Relaxed point defects in Ti4MoC5 (R-3m)

Each is one defect in a periodic cell, named by the atoms that it adds and removes. Nearby atoms may have rearranged, and its site needn't be the most stable one. Unless it was free, the lattice is the bulk crystal's, which may come from another functional.

One interstitial He atom (C45HeMo9Ti36), relaxed in r2SCAN with the lattice free:
91
Lattice="-4.5892 -7.9508 -0.003 -9.1809 0.0015 -0.0031 -0.0055 7.0658 -12.5948" pbc="T T T"
Mo -10.708 -0.838 -12.58
Mo -3.103 1.744 -12.591
Mo -9.14 1.755 -12.596
Mo -7.697 4.395 -12.582
Mo -4.544 4.399 -12.581
C -12.24 0.002 -11.32
C -9.178 0.003 -11.324
C -6.119 0.001 -11.341
C -10.709 2.651 -11.343
C -7.65 2.652 -11.319
C -4.59 2.65 -11.317
C -9.18 5.301 -11.321
C -6.119 5.302 -11.333
C -3.059 5.302 -11.322
Ti -12.241 -1.765 -10.061
Ti -9.179 -1.765 -10.06
Ti -6.119 -1.768 -10.079
Ti -10.71 0.885 -10.065
Ti -7.649 0.883 -10.061
Ti -4.59 0.881 -10.058
Ti -9.181 3.535 -10.053
Ti -6.12 3.534 -10.067
Ti -3.057 3.531 -10.055
C -10.709 -0.885 -8.826
C -7.654 -0.88 -8.841
C -4.587 -0.881 -8.836
C -9.18 1.769 -8.826
C -6.12 1.77 -8.824
C -3.059 1.768 -8.823
C -7.646 4.415 -8.823
C -4.595 4.415 -8.825
C -1.53 4.408 -8.839
Ti -10.712 -2.649 -7.559
Ti -7.646 -2.65 -7.57
Ti -4.599 -2.647 -7.559
Ti -9.185 0.004 -7.561
Ti -6.121 -0.014 -7.565
Ti -3.053 0.002 -7.557
Ti -4.59 2.646 -7.552
Ti -1.528 2.641 -7.559
Ti -7.648 2.65 -7.552
C -6.136 -1.78 -6.467
C -12.233 -1.755 -6.307
C -9.183 -1.759 -6.304
C -10.709 0.883 -6.309
C -7.658 0.885 -6.304
C -4.575 0.884 -6.303
C -9.181 3.528 -6.303
C -6.116 3.535 -6.303
C -3.057 3.526 -6.301
Ti -6.127 -3.609 -5.074
Ti -10.71 -0.879 -5.06
Ti -7.717 -0.855 -5.075
Ti -4.529 -0.85 -5.075
Ti -9.182 1.766 -5.059
Ti -3.056 1.764 -5.056
Ti -12.239 -3.534 -5.042
Ti -9.183 -3.536 -5.049
Ti -6.12 1.767 -5.037
He -5.949 -1.652 -4.552
C -12.237 -5.298 -3.775
C -9.172 -5.293 -3.776
C -6.118 -5.3 -3.789
C -7.657 -2.656 -3.768
C -10.7 -2.648 -3.777
C -9.178 0 -3.789
C -3.056 0.001 -3.789
C -4.501 -2.711 -3.725
C -6.127 0.116 -3.72
Ti -7.653 -4.418 -2.553
Ti -9.181 -1.77 -2.554
Ti -3.054 -1.778 -2.555
Ti -4.597 0.893 -2.553
Ti -10.698 -4.409 -2.514
Ti -4.568 -4.419 -2.548
Ti -7.64 0.902 -2.55
Ti -1.527 0.883 -2.516
Ti -6.125 -1.772 -2.39
C -10.705 -6.177 -1.259
C -7.644 -6.18 -1.271
C -4.584 -6.182 -1.268
C -9.173 -3.53 -1.27
C -6.116 -3.541 -1.258
C -3.05 -3.534 -1.259
C -7.653 -0.876 -1.259
C -4.579 -0.877 -1.257
C -1.523 -0.882 -1.268
Mo -6.111 -5.253 -0.005
Mo -1.522 -2.608 -0.002
Mo -9.129 -0.013 -0.004
Mo -3.091 -0.014 -0.006

Cu in place of one Ti atom (C45CuMo9Ti35), relaxed in r2SCAN:
90
Lattice="4.5838 7.9393 0 -9.1676 0 0 -13.7513 -9.7036 12.5527" pbc="T T T"
Mo 0.003 0.035 0.016
Mo -1.496 2.631 0.016
Mo 1.501 2.631 0.016
C -7.658 0.896 1.224
C -1.504 0.897 1.224
C 0.003 3.506 1.223
C -4.581 0.884 1.269
C -6.115 3.527 1.266
C -3.047 3.527 1.265
C -4.581 6.185 1.266
C -1.525 6.177 1.268
C 1.531 6.177 1.268
Ti -10.676 -0.87 2.528
Ti -7.654 -0.87 2.528
Ti -4.581 -0.881 2.52
Ti -6.127 1.775 2.529
Ti -3.035 1.775 2.529
Ti -7.637 4.392 2.529
Ti -4.581 4.413 2.53
Ti -1.525 4.393 2.529
Cu -9.167 1.766 2.851
C -4.581 -2.656 3.755
C -10.693 -2.645 3.765
C -7.636 -2.645 3.765
C -9.165 -0.056 3.797
C -6.119 0.008 3.756
C -3.043 0.008 3.756
C -4.581 2.648 3.766
C -7.587 2.677 3.796
C -1.576 2.677 3.797
Ti -12.219 -1.763 5.024
Ti -9.165 -1.762 5.03
Ti -6.111 -1.763 5.024
Ti -10.689 0.884 5.017
Ti -7.641 0.885 5.017
Ti -4.581 0.885 5.025
Ti -9.165 3.525 5.014
Ti -6.109 3.529 5.028
Ti -3.053 3.529 5.028
C -15.276 -3.523 6.281
C -12.221 -3.523 6.282
C -9.165 -3.527 6.285
C -10.696 -0.882 6.282
C -7.633 -0.882 6.282
C -4.581 -0.88 6.27
C -12.224 1.763 6.282
C -9.165 1.765 6.266
C -6.105 1.763 6.282
Ti -15.278 -5.291 7.52
Ti -12.219 -5.292 7.52
Ti -9.165 -5.295 7.526
Ti -13.748 -2.647 7.508
Ti -10.695 -2.644 7.522
Ti -7.634 -2.644 7.522
Ti -12.219 0.003 7.517
Ti -9.164 0.001 7.524
Ti -6.11 0.003 7.517
C -16.807 -4.412 8.789
C -13.748 -4.414 8.779
C -10.69 -4.412 8.789
C -15.28 -1.76 8.783
C -12.217 -1.76 8.783
C -9.165 -1.764 8.791
C -13.748 0.887 8.791
C -10.693 0.885 8.789
C -7.636 0.885 8.789
Ti -16.8 -6.176 10.028
Ti -13.748 -6.169 10.023
Ti -10.697 -6.176 10.028
Ti -15.271 -3.525 10.017
Ti -12.225 -3.525 10.017
Ti -9.165 -3.523 10.026
Ti -13.748 -0.885 10.016
Ti -10.697 -0.882 10.028
Ti -7.632 -0.882 10.028
C -13.748 -2.646 11.238
C -19.855 -7.942 11.287
C -16.81 -7.942 11.287
C -13.749 -7.938 11.291
C -18.332 -5.291 11.297
C -15.275 -5.284 11.288
C -12.221 -5.284 11.288
C -16.798 -2.648 11.287
C -10.699 -2.648 11.288
Mo -18.333 -7.066 12.549
Mo -16.798 -4.402 12.548
Mo -10.699 -4.403 12.548
Mo -13.749 -4.347 12.52
Mo -15.221 -1.794 12.52
Mo -12.276 -1.794 12.52

Cu in place of one Mo atom (C45CuMo8Ti36), relaxed in r2SCAN:
90
Lattice="4.5838 7.9393 0 -9.1676 0 0 -13.7513 -9.7036 12.5527" pbc="T T T"
Mo -6.107 0 0
Mo -3.061 0 0
Cu 0 0 0
Mo -7.636 2.649 0.002
Mo -4.584 2.646 0.025
Mo -1.532 2.649 0.002
C -7.623 0.892 1.232
C -1.545 0.892 1.232
C -4.584 6.156 1.232
C -4.584 0.892 1.285
C -6.102 3.524 1.285
C -3.065 3.524 1.285
C 0 3.527 1.257
C -1.529 6.176 1.257
C 1.529 6.176 1.257
Ti -10.687 -0.878 2.497
Ti -7.648 -0.878 2.497
Ti -4.584 -0.875 2.525
Ti -9.168 1.754 2.496
Ti -6.096 1.773 2.548
Ti -3.071 1.773 2.548
Ti -7.632 4.407 2.524
Ti -4.584 4.394 2.548
Ti -1.535 4.407 2.524
C -9.168 0 3.744
C -10.694 -2.645 3.761
C -7.641 -2.645 3.761
C -4.584 -2.646 3.758
C -6.114 0 3.76
C -3.054 0 3.76
C -7.64 2.645 3.759
C -4.584 2.646 3.773
C -1.527 2.645 3.759
Ti -12.221 -1.763 5.024
Ti -9.168 -1.764 5.024
Ti -6.115 -1.763 5.024
Ti -10.695 0.88 5.018
Ti -7.64 0.88 5.018
Ti -4.584 0.876 5.043
Ti -9.168 3.527 5.021
Ti -6.116 3.533 5.043
Ti -3.052 3.533 5.043
C -12.223 -3.528 6.271
C -9.168 -3.527 6.283
C -6.113 -3.528 6.271
C -10.693 -0.882 6.276
C -7.642 -0.882 6.276
C -4.584 -0.882 6.276
C -12.223 1.764 6.281
C -9.168 1.762 6.27
C -6.113 1.764 6.281
Ti -15.283 -5.298 7.51
Ti -12.219 -5.298 7.51
Ti -9.168 -5.291 7.532
Ti -13.751 -2.64 7.509
Ti -10.695 -2.644 7.535
Ti -7.64 -2.644 7.535
Ti -12.221 -0.001 7.529
Ti -9.168 -0.001 7.529
Ti -6.115 -0.001 7.529
C -16.808 -4.409 8.794
C -13.751 -4.411 8.78
C -10.695 -4.409 8.794
C -15.281 -1.765 8.793
C -12.222 -1.765 8.793
C -9.168 -1.764 8.809
C -13.751 0.882 8.795
C -10.694 0.88 8.792
C -7.641 0.88 8.792
Ti -16.8 -6.171 10.028
Ti -13.751 -6.159 10.005
Ti -10.703 -6.171 10.028
Ti -15.264 -3.537 10.004
Ti -12.239 -3.537 10.004
Ti -13.751 -0.89 10.028
Ti -9.168 -3.518 10.057
Ti -10.687 -0.887 10.055
Ti -7.648 -0.887 10.055
C -19.864 -7.94 11.295
C -16.806 -7.94 11.295
C -13.751 -7.92 11.321
C -18.335 -5.291 11.295
C -15.27 -5.288 11.268
C -12.233 -5.288 11.268
C -16.79 -2.656 11.321
C -13.751 -2.656 11.268
C -10.712 -2.656 11.321
Mo -13.751 -4.411 12.527
Mo -16.804 -4.414 12.55
Mo -10.699 -4.414 12.55

Cu in place of one C atom (C44CuMo9Ti36), relaxed in r2SCAN:
90
Lattice="4.5838 7.9393 0 -9.1676 0 0 -13.7513 -9.7036 12.5527" pbc="T T T"
Mo -7.492 2.731 0.116
Mo -1.676 2.731 0.116
Mo -4.584 7.77 0.114
C -7.637 0.88 1.294
C -4.584 0.879 1.254
C -1.531 0.88 1.294
C -6.093 3.538 1.293
C -3.074 3.538 1.293
C 0 3.532 1.295
C -4.584 6.155 1.294
C -1.526 6.177 1.254
C 1.526 6.177 1.254
Ti -4.584 -0.882 2.476
Ti -9.168 1.765 2.5
Ti -4.584 4.41 2.523
Ti -10.706 -0.876 2.57
Ti -7.629 -0.876 2.57
Ti -6.114 1.752 2.575
Ti -3.054 1.752 2.575
Ti -7.651 4.414 2.574
Ti -1.517 4.414 2.574
C -10.701 -2.643 3.769
C -7.634 -2.643 3.769
C -4.584 -2.65 3.761
C -9.168 -0.007 3.782
C -6.114 0.002 3.763
C -3.054 0.002 3.763
C -7.633 2.65 3.777
C -4.584 2.639 3.771
C -1.535 2.65 3.777
Ti -12.223 -1.761 5.032
Ti -9.168 -1.76 5.038
Ti -6.112 -1.761 5.032
Ti -10.688 0.883 5.04
Ti -7.647 0.883 5.04
Ti -4.584 0.882 5.031
Ti -9.168 3.521 5.039
Ti -6.109 3.527 5.036
Ti -3.059 3.527 5.036
C -12.222 -3.528 6.273
C -9.168 -3.528 6.271
C -6.113 -3.528 6.273
C -10.698 -0.883 6.269
C -7.638 -0.883 6.269
C -4.584 -0.88 6.265
C -9.168 1.766 6.263
C -6.112 1.764 6.277
C -3.056 1.764 6.277
Ti -15.298 -5.29 7.5
Ti -12.205 -5.29 7.5
Ti -9.168 -5.295 7.539
Ti -10.69 -2.66 7.498
Ti -7.645 -2.66 7.498
Ti -13.751 -2.648 7.496
Ti -12.232 0.014 7.497
Ti -9.168 -0.002 7.544
Ti -6.103 0.014 7.497
C -16.813 -4.413 8.782
C -13.751 -4.386 8.77
C -10.69 -4.413 8.782
C -15.258 -1.776 8.771
C -12.245 -1.776 8.771
C -9.168 -1.772 8.772
C -13.751 0.888 8.782
C -10.702 0.886 8.772
C -7.634 0.886 8.772
Ti -13.751 -6.025 9.905
Ti -10.826 -0.957 9.905
Ti -7.509 -0.957 9.905
Ti -16.799 -6.18 10.03
Ti -10.703 -6.18 10.03
Ti -15.289 -3.534 10.032
Ti -12.214 -3.534 10.032
Ti -9.168 -3.518 10.026
Ti -13.751 -0.871 10.029
Cu -13.751 -7.939 11.243
C -19.867 -7.936 11.271
C -16.803 -7.936 11.271
C -18.335 -5.293 11.307
C -15.279 -5.298 11.272
C -12.224 -5.298 11.272
C -16.812 -2.643 11.271
C -13.751 -2.647 11.344
C -10.691 -2.643 11.271
Mo -19.963 -9.646 12.54
Mo -16.708 -9.646 12.54
Mo -18.335 -7.146 12.541
Mo -13.751 -4.526 12.542
Mo -16.736 -4.367 12.54
Mo -10.767 -4.367 12.54

Pt in place of one Ti atom (C45Mo9PtTi35), relaxed in r2SCAN:
90
Lattice="4.5838 7.9393 0 -9.1676 0 0 -13.7513 -9.7036 12.5527" pbc="T T T"
Mo -3.06 -0.001 0.002
Mo -4.582 2.647 0.007
Mo -6.104 5.296 0.004
Mo -3.057 5.298 0.004
Mo 0.002 5.299 0.01
Mo -1.517 7.936 0.002
C -7.638 0.883 1.264
C -4.581 0.884 1.269
C -1.524 0.883 1.265
C -6.107 3.531 1.265
C -3.055 3.531 1.264
C 0.003 3.53 1.269
C -4.581 6.177 1.266
C -1.525 6.177 1.27
C 1.531 6.177 1.269
Ti -10.694 -0.881 2.527
Ti -7.636 -0.881 2.527
Ti -4.581 -0.875 2.524
Ti -9.165 1.768 2.53
Ti -6.107 1.766 2.528
Ti -3.055 1.766 2.528
Ti -7.632 4.41 2.522
Ti -4.581 4.411 2.532
Ti -1.53 4.41 2.521
C -10.692 -2.648 3.763
C -7.638 -2.648 3.763
C -4.581 -2.645 3.781
C -9.165 0.001 3.776
C -6.108 0.004 3.762
C -3.054 0.004 3.762
C -7.634 2.649 3.762
C -4.581 2.649 3.765
C -1.528 2.649 3.762
Ti -12.217 -1.76 5.035
Ti -9.165 -1.762 5.03
Ti -6.113 -1.76 5.035
Ti -10.694 0.885 5.029
Ti -7.636 0.885 5.029
Ti -4.581 0.886 5.031
Ti -9.165 3.526 5.035
Ti -6.108 3.53 5.029
Ti -3.054 3.53 5.029
C -15.277 -3.527 6.28
C -12.22 -3.527 6.28
C -9.165 -3.514 6.283
C -13.749 -0.88 6.28
C -10.714 -0.892 6.257
C -7.616 -0.892 6.258
C -12.21 1.759 6.282
C -9.165 1.79 6.258
C -6.119 1.759 6.282
Ti -15.275 -5.292 7.525
Ti -12.222 -5.292 7.525
Ti -9.165 -5.291 7.524
Ti -13.749 -2.646 7.523
Ti -10.693 -2.645 7.523
Ti -7.636 -2.645 7.523
Ti -12.218 0.001 7.524
Pt -9.165 0.001 7.519
Ti -6.111 0.001 7.525
C -16.806 -4.41 8.788
C -13.749 -4.422 8.786
C -10.691 -4.411 8.788
C -15.286 -1.757 8.786
C -12.211 -1.757 8.786
C -9.165 -1.782 8.806
C -13.749 0.885 8.789
C -10.709 0.893 8.806
C -7.62 0.893 8.806
Ti -16.803 -6.175 10.021
Ti -13.749 -6.171 10.033
Ti -10.695 -6.175 10.02
Ti -15.275 -3.527 10.03
Ti -12.222 -3.527 10.031
Ti -9.165 -3.524 10.018
Ti -13.749 -0.883 10.027
Ti -10.695 -0.883 10.033
Ti -7.634 -0.883 10.035
C -19.857 -7.939 11.292
C -16.807 -7.939 11.292
C -13.749 -7.938 11.274
C -18.332 -5.291 11.271
C -15.277 -5.289 11.291
C -12.22 -5.289 11.291
C -16.802 -2.648 11.29
C -13.749 -2.645 11.286
C -10.695 -2.648 11.29
Mo -13.75 -9.697 12.549
Mo -15.265 -7.059 12.551
Mo -12.231 -7.057 12.55

Pt in place of one Mo atom (C45Mo8PtTi36), relaxed in r2SCAN:
90
Lattice="4.5838 7.9393 0 -9.1676 0 0 -13.7513 -9.7036 12.5527" pbc="T T T"
Mo -6.018 0 0
Mo -3.15 0 0
Pt 0 0 0
Mo -4.584 2.645 0.013
Mo -1.572 2.724 0.001
Mo 1.572 2.724 0.001
Mo -3.012 5.216 -0.001
Mo 3.012 5.216 -0.001
C -7.625 0.891 1.227
C -1.543 0.891 1.227
C -4.584 6.159 1.228
C -4.584 0.892 1.309
C -6.103 3.524 1.307
C -3.064 3.524 1.307
C 0 3.529 1.258
C -1.527 6.175 1.258
C 1.527 6.175 1.258
Ti -10.693 -0.881 2.497
Ti -7.642 -0.881 2.497
Ti -4.584 -0.878 2.541
Ti -9.168 1.762 2.499
Ti -6.102 1.77 2.534
Ti -3.066 1.77 2.534
Ti -7.636 4.409 2.54
Ti -4.584 4.4 2.535
Ti -1.532 4.409 2.54
C -9.168 0 3.731
C -10.695 -2.642 3.764
C -7.64 -2.642 3.764
C -4.584 -2.646 3.763
C -6.116 -0.002 3.763
C -3.052 -0.002 3.763
C -7.643 2.644 3.762
C -4.584 2.647 3.774
C -1.525 2.644 3.762
Ti -12.219 -1.763 5.03
Ti -9.168 -1.764 5.025
Ti -6.116 -1.763 5.03
Ti -10.695 0.881 5.017
Ti -7.64 0.881 5.017
Ti -4.584 0.881 5.039
Ti -9.168 3.526 5.028
Ti -6.112 3.532 5.041
Ti -3.055 3.532 5.041
C -12.222 -3.528 6.276
C -9.168 -3.526 6.28
C -6.113 -3.528 6.276
C -10.693 -0.882 6.276
C -7.643 -0.882 6.276
C -4.584 -0.882 6.276
C -12.222 1.764 6.276
C -9.168 1.761 6.273
C -6.113 1.764 6.276
Ti -15.28 -5.296 7.511
Ti -12.223 -5.296 7.511
Ti -9.168 -5.29 7.525
Ti -13.751 -2.645 7.513
Ti -10.695 -2.645 7.535
Ti -7.64 -2.645 7.535
Ti -12.219 -0.002 7.523
Ti -9.168 0 7.527
Ti -6.116 -0.002 7.523
C -16.811 -4.408 8.791
C -13.751 -4.411 8.779
C -10.692 -4.408 8.791
C -15.283 -1.763 8.789
C -12.22 -1.763 8.789
C -9.168 -1.765 8.822
C -13.751 0.881 8.79
C -10.695 0.878 8.789
C -7.64 0.878 8.789
Ti -16.803 -6.173 10.012
Ti -13.751 -6.165 10.018
Ti -10.7 -6.173 10.012
Ti -15.269 -3.535 10.019
Ti -12.233 -3.535 10.019
Ti -13.751 -0.887 10.012
Ti -9.168 -3.526 10.054
Ti -10.693 -0.883 10.055
Ti -7.642 -0.883 10.055
C -15.271 -5.289 11.245
C -12.232 -5.289 11.245
C -13.751 -2.657 11.244
C -19.863 -7.939 11.295
C -16.808 -7.939 11.295
C -13.751 -7.923 11.325
C -18.335 -5.293 11.295
C -16.792 -2.655 11.326
C -10.71 -2.655 11.326
Mo -13.751 -4.41 12.54

Pt in place of one C atom (C44Mo9PtTi36), relaxed in r2SCAN:
90
Lattice="4.5838 7.9393 0 -9.1676 0 0 -13.7513 -9.7036 12.5527" pbc="T T T"
Mo -4.58 2.562 0.002
Mo -2.981 5.338 0.001
Mo 2.985 5.34 0.001
Mo -7.434 2.766 0.149
Mo -1.728 2.766 0.15
Mo -4.581 7.707 0.149
C -7.63 0.879 1.3
C -4.581 0.878 1.257
C -1.532 0.879 1.3
C 0.003 3.537 1.3
C -6.074 3.55 1.331
C -3.088 3.55 1.332
C -4.581 6.136 1.334
C -1.52 6.18 1.257
C 1.526 6.18 1.257
Ti -4.581 -0.881 2.474
Ti -9.165 1.765 2.492
Ti -4.581 4.413 2.535
Ti -10.706 -0.879 2.585
Ti -7.624 -0.879 2.585
Ti -6.106 1.751 2.589
Ti -3.056 1.751 2.588
Ti -7.647 4.421 2.589
Ti -1.515 4.421 2.588
C -10.705 -2.638 3.783
C -7.624 -2.638 3.783
C -4.581 -2.648 3.762
C -9.165 -0.006 3.786
C -6.111 0.003 3.765
C -3.051 0.003 3.765
C -4.581 2.632 3.786
C -7.629 2.651 3.782
C -1.533 2.651 3.782
Ti -12.22 -1.759 5.03
Ti -9.165 -1.76 5.039
Ti -6.11 -1.759 5.03
Ti -10.684 0.885 5.037
Ti -7.645 0.885 5.037
Ti -4.581 0.885 5.029
Ti -9.165 3.518 5.035
Ti -6.104 3.527 5.035
Ti -3.058 3.527 5.035
C -12.22 -3.528 6.27
C -9.165 -3.528 6.269
C -6.11 -3.528 6.27
C -10.696 -0.881 6.265
C -7.634 -0.881 6.265
C -4.581 -0.878 6.261
C -9.165 1.768 6.256
C -6.108 1.766 6.275
C -3.054 1.766 6.275
Ti -15.302 -5.286 7.489
Ti -12.196 -5.286 7.489
Ti -9.165 -5.294 7.539
Ti -10.687 -2.666 7.488
Ti -7.642 -2.665 7.488
Ti -13.748 -2.647 7.474
Ti -12.235 0.02 7.486
Ti -9.165 -0.001 7.52
Ti -6.095 0.02 7.486
C -10.706 0.892 8.75
C -7.624 0.892 8.75
C -16.81 -4.411 8.778
C -13.749 -4.371 8.758
C -10.687 -4.411 8.778
C -15.243 -1.782 8.758
C -12.254 -1.782 8.758
C -9.165 -1.778 8.75
C -13.749 0.889 8.778
Ti -13.748 -6.007 9.861
Ti -10.838 -0.964 9.861
Ti -7.491 -0.964 9.861
Ti -16.801 -6.175 10.032
Ti -10.695 -6.175 10.032
Ti -15.279 -3.529 10.025
Ti -12.218 -3.529 10.025
Ti -9.165 -3.523 10.028
Ti -13.749 -0.875 10.022
C -19.851 -7.928 11.279
C -16.813 -7.928 11.278
Pt -13.748 -7.938 11.269
C -18.332 -5.291 11.307
C -15.288 -5.288 11.279
C -12.208 -5.288 11.279
C -16.808 -2.655 11.279
C -10.689 -2.655 11.278
C -13.749 -2.645 11.336
Mo -19.966 -9.638 12.544
Mo -16.699 -9.639 12.544
Mo -13.748 -4.534 12.545

Os in place of one Ti atom (C45Mo9OsTi35), relaxed in r2SCAN:
90
Lattice="4.5838 7.9393 0 -9.1676 0 0 -13.7513 -9.7036 12.5527" pbc="T T T"
Mo -3.06 -0.002 0.003
Mo -4.583 2.661 0.002
Mo -6.097 5.289 0.006
Mo -3.061 5.293 0.006
Mo 0 5.303 0.014
Mo -1.517 7.934 0.002
C -7.637 0.884 1.266
C -4.581 0.882 1.265
C -1.525 0.884 1.267
C -6.107 3.532 1.263
C -3.055 3.532 1.262
C 0.003 3.53 1.271
C -4.581 6.176 1.266
C -1.523 6.178 1.273
C 1.529 6.178 1.272
Ti -10.693 -0.881 2.522
Ti -7.637 -0.881 2.522
Ti -4.582 -0.881 2.547
Ti -9.165 1.769 2.527
Ti -6.112 1.766 2.528
Ti -3.051 1.766 2.528
Ti -7.637 4.412 2.538
Ti -4.581 4.416 2.542
Ti -1.526 4.413 2.538
C -10.691 -2.649 3.764
C -7.639 -2.649 3.764
C -4.581 -2.644 3.773
C -9.165 0.003 3.78
C -6.106 0.005 3.763
C -3.056 0.005 3.763
C -7.634 2.649 3.764
C -4.581 2.649 3.768
C -1.528 2.649 3.764
Ti -9.165 -1.753 5.041
Ti -10.687 0.882 5.039
Ti -7.643 0.882 5.038
Ti -4.581 0.888 5.031
Ti -6.108 3.529 5.031
Ti -3.054 3.529 5.031
Ti -12.202 -1.751 5.053
Ti -6.128 -1.751 5.054
Ti -9.165 3.51 5.052
C -15.277 -3.527 6.284
C -12.22 -3.527 6.284
C -9.165 -3.514 6.284
C -13.749 -0.88 6.284
C -10.702 -0.885 6.266
C -7.627 -0.886 6.266
C -12.21 1.759 6.281
C -9.165 1.776 6.266
C -6.119 1.759 6.281
Ti -15.271 -5.296 7.524
Ti -12.226 -5.296 7.524
Ti -9.165 -5.291 7.524
Ti -13.748 -2.646 7.528
Ti -10.69 -2.64 7.522
Ti -7.639 -2.64 7.522
Ti -12.213 -0.001 7.523
Os -9.164 0.002 7.508
Ti -6.117 -0.001 7.523
C -16.805 -4.411 8.786
C -13.749 -4.423 8.785
C -10.692 -4.411 8.786
C -15.287 -1.757 8.785
C -12.209 -1.756 8.785
C -9.165 -1.769 8.791
C -13.749 0.885 8.787
C -10.699 0.887 8.792
C -7.63 0.887 8.792
Ti -16.783 -6.187 9.997
Ti -13.748 -6.181 10.018
Ti -10.715 -6.188 9.994
Ti -15.275 -3.527 10.034
Ti -12.222 -3.527 10.036
Ti -9.165 -3.504 9.998
Ti -13.748 -0.884 10.032
Ti -10.687 -0.879 10.017
Ti -7.642 -0.879 10.02
C -19.858 -7.939 11.289
C -16.806 -7.939 11.289
C -13.749 -7.938 11.266
C -18.333 -5.292 11.279
C -15.277 -5.29 11.29
C -12.22 -5.29 11.291
C -16.803 -2.647 11.287
C -13.749 -2.645 11.285
C -10.694 -2.647 11.287
Mo -13.751 -9.691 12.547
Mo -15.263 -7.063 12.545
Mo -12.231 -7.059 12.545

Os in place of one Mo atom (C45Mo8OsTi36), relaxed in r2SCAN:
90
Lattice="4.5838 7.9393 0 -9.1676 0 0 -13.7513 -9.7036 12.5527" pbc="T T T"
Os 0.079 0.141 0
Mo -7.668 2.593 0.002
Mo -1.538 2.582 0.011
Mo -4.553 2.691 0.002
Mo -6.139 5.243 0.001
Mo -3.044 5.231 0.004
Mo 0.025 5.343 -0.001
C -4.578 0.875 1.248
C -4.578 6.199 1.222
C -7.621 0.894 1.299
C -1.52 0.877 1.259
C -6.108 3.533 1.259
C -3.049 3.522 1.277
C 0.003 3.515 1.253
C -1.531 6.173 1.267
C 1.529 6.173 1.276
Ti -10.689 -0.884 2.508
Ti -7.633 -0.89 2.532
Ti -4.578 -0.886 2.545
Ti -6.103 1.763 2.525
Ti -3.049 1.768 2.544
Ti -7.633 4.412 2.531
Ti -1.52 4.407 2.516
Ti -9.156 1.768 2.555
Ti -4.574 4.412 2.551
C -10.686 -2.648 3.759
C -7.639 -2.644 3.76
C -4.577 -2.645 3.764
C -9.162 0.001 3.755
C -6.104 -0.002 3.768
C -3.052 0.001 3.764
C -7.638 2.649 3.768
C -1.521 2.642 3.764
C -4.575 2.65 3.756
Ti -12.217 -1.762 5.034
Ti -9.163 -1.761 5.029
Ti -6.107 -1.762 5.033
Ti -10.692 0.882 5.032
Ti -7.632 0.883 5.035
Ti -4.578 0.884 5.033
Ti -9.161 3.533 5.034
Ti -6.108 3.534 5.036
Ti -3.047 3.533 5.041
C -12.219 -3.525 6.275
C -9.164 -3.527 6.283
C -6.109 -3.525 6.274
C -13.746 -0.882 6.28
C -10.692 -0.88 6.275
C -7.638 -0.88 6.274
C -12.22 1.768 6.278
C -9.163 1.765 6.282
C -6.108 1.769 6.277
Ti -15.277 -5.292 7.521
Ti -12.219 -5.29 7.519
Ti -9.164 -5.289 7.52
Ti -13.747 -2.639 7.515
Ti -10.691 -2.644 7.527
Ti -7.64 -2.644 7.523
Ti -12.223 0.005 7.521
Ti -9.166 0.006 7.518
Ti -6.107 0.005 7.522
C -16.805 -4.409 8.792
C -13.749 -4.402 8.798
C -10.699 -4.405 8.797
C -15.284 -1.762 8.79
C -12.219 -1.764 8.795
C -9.166 -1.76 8.798
C -13.75 0.887 8.79
C -10.698 0.886 8.787
C -7.634 0.883 8.786
Ti -16.812 -6.173 10.01
Ti -13.754 -6.17 10.031
Ti -10.694 -6.169 10.023
Ti -15.278 -3.522 10.009
Ti -12.223 -3.522 10.003
Ti -13.755 -0.88 10.039
Ti -10.703 -0.88 10.02
Ti -7.638 -0.871 9.999
Ti -9.168 -3.524 10.05
C -19.873 -7.944 11.302
C -16.806 -7.944 11.287
C -13.748 -7.917 11.256
C -18.335 -5.293 11.279
C -15.285 -5.293 11.303
C -12.22 -5.289 11.295
C -16.813 -2.644 11.297
C -13.758 -2.645 11.28
C -10.674 -2.63 11.331
Mo -15.337 -1.804 12.545
Mo -12.271 -1.788 12.55
